Relaxed surfaces of TaSi (Cmcm)

Miller indices refer to the conventional cell with roughly a = 3.5 Å, b = 9.4 Å, c = 3.7 Å. A slab's termination, or an adsorbate's site, needn't be the most stable one. Unless it was free, the lattice is the bulk crystal's, which may come from another functional.

A (111) slab (12 Si and 12 Ta atoms), relaxed in r2SCAN:
24
Lattice="4.9523 0 0 -1.2118 4.9686 0 0 0 28.0289" pbc="T T F"
Si 0.14 4.839 7.277
Ta 1.294 2.423 7.892
Si 3.731 3.029 7.954
Ta 3.717 0.379 8.284
Si -0.042 2.074 9.977
Ta -0.033 4.705 10.033
Ta 2.431 2.67 10.447
Si 3.557 0.295 10.831
Si 3.824 4.032 12.292
Ta 0.039 1.661 12.561
Si 2.481 2.23 13.126
Ta 1.275 4.552 13.141
Si 3.788 1.282 14.903
Ta 3.782 3.929 14.888
Ta 1.278 1.85 15.468
Si 1.233 4.449 15.736
Si 2.712 3.217 17.197
Ta 3.838 0.841 17.582
Ta 0.138 3.775 17.996
Si 1.359 1.438 18.052
Ta 2.552 3.133 19.745
Si 2.538 0.482 20.075
Ta 0.023 1.088 20.136
Si -0.035 3.641 20.752

A (101) slab (18 Si and 18 Ta atoms), relaxed in r2SCAN:
36
Lattice="5.1143 0 0 0 9.2789 0 0 0 25.0939" pbc="T T F"
Si 4.474 5.326 7.289
Si 1.917 8.593 7.289
Ta 1.987 6.065 7.694
Ta 4.545 7.854 7.694
Si 3.349 0.818 8.416
Si 0.792 3.821 8.416
Ta 0.784 1.28 8.888
Ta 3.341 3.36 8.888
Ta 4.578 5.981 9.987
Ta 2.021 7.938 9.987
Si 1.99 5.332 10.061
Si 4.547 8.586 10.061
Ta 3.345 1.343 11.175
Ta 0.788 3.297 11.175
Si 0.806 0.741 11.378
Si 3.363 3.898 11.378
Si 4.843 5.364 12.547
Ta 2.286 6.005 12.547
Ta 4.843 7.913 12.547
Si 2.286 8.554 12.547
Si 3.766 0.741 13.716
Si 1.209 3.898 13.716
Ta 1.227 1.343 13.919
Ta 3.784 3.297 13.919
Si 2.582 5.332 15.033
Si 0.025 8.586 15.033
Ta 5.108 5.981 15.107
Ta 2.551 7.938 15.107
Ta 3.788 1.28 16.205
Ta 1.231 3.36 16.205
Si 1.223 0.818 16.678
Si 3.78 3.821 16.678
Ta 2.584 6.065 17.4
Ta 0.027 7.854 17.4
Si 0.098 5.326 17.805
Si 2.655 8.593 17.805

A (112) slab (14 Si and 14 Ta atoms), relaxed in r2SCAN:
28
Lattice="4.9523 0 0 -2.4236 7.5026 0 0 0 26.036" pbc="T T F"
Si -1.138 6.867 7.404
Ta 1.292 7.277 8.186
Si 2.597 5.123 8.425
Ta 0.147 4.643 8.687
Si 0.025 2.026 8.756
Ta 2.396 2.857 9.691
Ta -1.185 7.475 10.045
Si 3.682 0.796 10.477
Si -1.251 4.956 10.716
Ta 1.235 5.749 11.039
Ta 0.017 2.828 11.511
Si 2.372 3.585 12.143
Si 0.059 0.292 12.378
Ta 2.487 0.985 12.807
Ta -1.17 5.553 13.229
Si 1.258 6.246 13.658
Si 3.898 2.953 13.893
Ta 1.3 3.709 14.525
Ta 0.081 0.788 14.997
Si 2.568 1.582 15.32
Si 2.587 5.742 15.559
Ta 0.078 6.565 15.991
Ta -1.079 3.681 16.345
Ta 1.17 1.895 17.349
Si 1.292 4.512 17.28
Si 3.673 1.415 17.611
Ta 2.554 6.763 17.85
Si 0.031 7.174 18.632
